Relaxed point defects in Ag3SbS4 (Pmn21)

Each is one defect in a periodic cell, named by the atoms that it adds and removes. Nearby atoms may have rearranged, and its site needn't be the most stable one. Unless it was free, the lattice is the bulk crystal's, which may come from another functional.

One interstitial F atom (Ag18FS24Sb6, charge +1), loosely relaxed in HSE06:
49
Lattice="0 7.1066 -6.7604 8.0638 0 -6.7604 -8.0638 -7.1066 -6.7604" pbc="T T T"
Ag 2.55 2.68 -17.235
Sb 0.028 -1.544 -17.09
F -0.618 1.569 -16.774
S -1.959 -2.409 -16.262
S 0.539 0.642 -16.104
Ag 6.005 4.725 -13.77
Ag -2.136 -2.302 -13.736
Ag 2.053 -2.225 -13.718
Sb -3.997 1.219 -13.639
Sb 4.061 1.263 -13.618
Ag 0.014 -5.979 -13.523
Ag 0.059 0.971 -13.533
S -2.156 -4.717 -12.873
S -2.041 2.281 -12.864
S 2.113 2.396 -12.926
S -4.074 -0.963 -12.8
S -0.055 -1.394 -12.56
Ag -2.795 -4.115 -10.559
Ag 2.014 2.238 -10.426
Ag -5.914 -5.057 -10.347
Ag -4.072 -1.118 -10.256
Ag 6.175 2.216 -10.295
Ag -1.91 2.283 -10.316
Ag 3.909 5.933 -10.291
Sb -0.03 -1.231 -10.217
Ag 3.954 -1.076 -10.168
S -6.101 -2.533 -9.476
S -1.955 4.738 -9.518
S 1.884 4.654 -9.487
S 1.873 -2.334 -9.363
S 0.052 0.967 -9.418
S -1.962 -2.187 -9.282
S -3.853 -5.965 -9.218
S -3.964 1.231 -9.211
S 4.052 1.31 -9.235
Ag 2.036 4.757 -6.981
Ag 0.009 1.05 -6.863
Sb 4.015 1.242 -6.9
Ag 2.073 -2.224 -6.813
Ag -2.129 -2.373 -6.702
S -5.896 -4.694 -6.139
S 4.111 -0.941 -6.061
S -2.082 2.352 -6.069
S 2.105 2.351 -6.084
S -4.066 -0.914 -5.991
S -0.017 5.803 -5.878
S -0.028 -1.272 -5.797
Sb -0.007 -1.26 -3.457
S 0.064 0.916 -2.588

One interstitial F atom (Ag18FS24Sb6, charge -1), loosely relaxed in HSE06:
49
Lattice="0 7.1066 -6.7604 8.0638 0 -6.7604 -8.0638 -7.1066 -6.7604" pbc="T T T"
Sb -0.002 -1.281 -17.018
Ag 2.031 2.26 -17.043
S -1.923 -2.428 -16.303
S 0.004 0.881 -16.18
Ag -1.971 -2.268 -13.753
Ag 1.911 -2.276 -13.774
Ag 5.995 4.753 -13.737
Sb -4.045 1.263 -13.643
Sb 4.04 1.263 -13.639
Ag 0.057 1.362 -13.589
Ag -0.002 -5.991 -13.484
S -2.138 -4.682 -12.858
S -2.157 2.44 -12.873
S 2.208 2.52 -12.863
S -4.009 -0.931 -12.815
S -0.019 -1.023 -12.722
F 0.007 -3.469 -11.244
Ag -6.124 -4.904 -10.389
Sb -0.004 -1.594 -10.431
Ag 1.848 2.132 -10.361
Ag 6.183 2.222 -10.358
Ag -1.994 -4.825 -10.272
Ag -1.8 2.192 -10.332
Ag -4.075 -1.055 -10.237
Ag 4.053 -1.026 -10.219
Ag 3.993 5.983 -10.192
S -6.156 -2.442 -9.549
S 2.017 -2.358 -9.452
S 0.006 0.691 -9.498
S 1.906 4.632 -9.509
S -1.926 4.678 -9.523
S -2.017 -2.348 -9.444
S -4.053 -5.861 -9.226
S -3.969 1.298 -9.211
S 4.047 1.345 -9.236
Ag 2.067 -2.122 -6.972
Ag 0.022 1.004 -7.005
Ag 2.072 4.824 -6.969
Ag -2.125 -2.218 -6.936
Sb 4.049 1.283 -6.896
S 2.085 2.356 -6.153
S -5.935 -4.696 -6.103
S -2.057 2.319 -6.129
S -4.115 -0.91 -6.035
S 4.1 -0.897 -6.029
S -0.026 -1.294 -5.816
S -0.012 5.808 -5.845
Sb 0.003 -1.3 -3.478
S 0.013 0.867 -2.587

One interstitial F atom (Ag18FS24Sb6, atomic moments summing to 0.8 μB), loosely relaxed in HSE06:
49
Lattice="0 7.1066 -6.7604 8.0638 0 -6.7604 -8.0638 -7.1066 -6.7604" pbc="T T T"
Sb -0.01 -1.275 -17.046
Ag 2.066 2.293 -17.024
S -1.941 -2.395 -16.299
S 0.003 0.905 -16.215
Ag 1.936 -2.291 -13.758
Ag -1.989 -2.324 -13.749
Ag 6.006 4.744 -13.738
Sb 4.046 1.249 -13.631
Sb -4.038 1.266 -13.628
Ag 0.061 1.291 -13.639
Ag 0.01 -6.003 -13.524
S -2.133 2.398 -12.85
S 2.18 2.463 -12.852
S -2.145 -4.722 -12.847
S -4.003 -0.937 -12.841
S -0.035 -1.049 -12.747
F 0 -3.487 -11.2
Sb 0.043 -1.597 -10.461
Ag -6.104 -4.891 -10.365
Ag 6.155 2.262 -10.353
Ag -4.109 -1.062 -10.264
Ag -1.824 2.233 -10.273
Ag 1.851 2.163 -10.33
Ag -2.007 -4.725 -10.227
Ag 4.043 -1.018 -10.236
Ag 3.971 6.009 -10.208
S -6.161 -2.43 -9.538
S -0.011 0.682 -9.526
S -1.931 4.702 -9.527
S 1.901 4.662 -9.51
S -2.012 -2.256 -9.43
S 2.031 -2.338 -9.419
S -4.013 -5.838 -9.229
S -3.958 1.263 -9.216
S 4.036 1.34 -9.242
Ag 0.046 1.019 -7.023
Ag 2.079 4.807 -6.961
Ag -2.118 -2.3 -6.9
Ag 2.076 -2.187 -6.919
Sb 4.029 1.266 -6.894
S -5.929 -4.706 -6.099
S -2.064 2.322 -6.134
S 2.079 2.355 -6.145
S -4.101 -0.931 -6.047
S 4.094 -0.913 -6.038
S -0.012 5.81 -5.872
S -0.032 -1.272 -5.839
Sb -0.006 -1.273 -3.501
S 0.006 0.891 -2.618
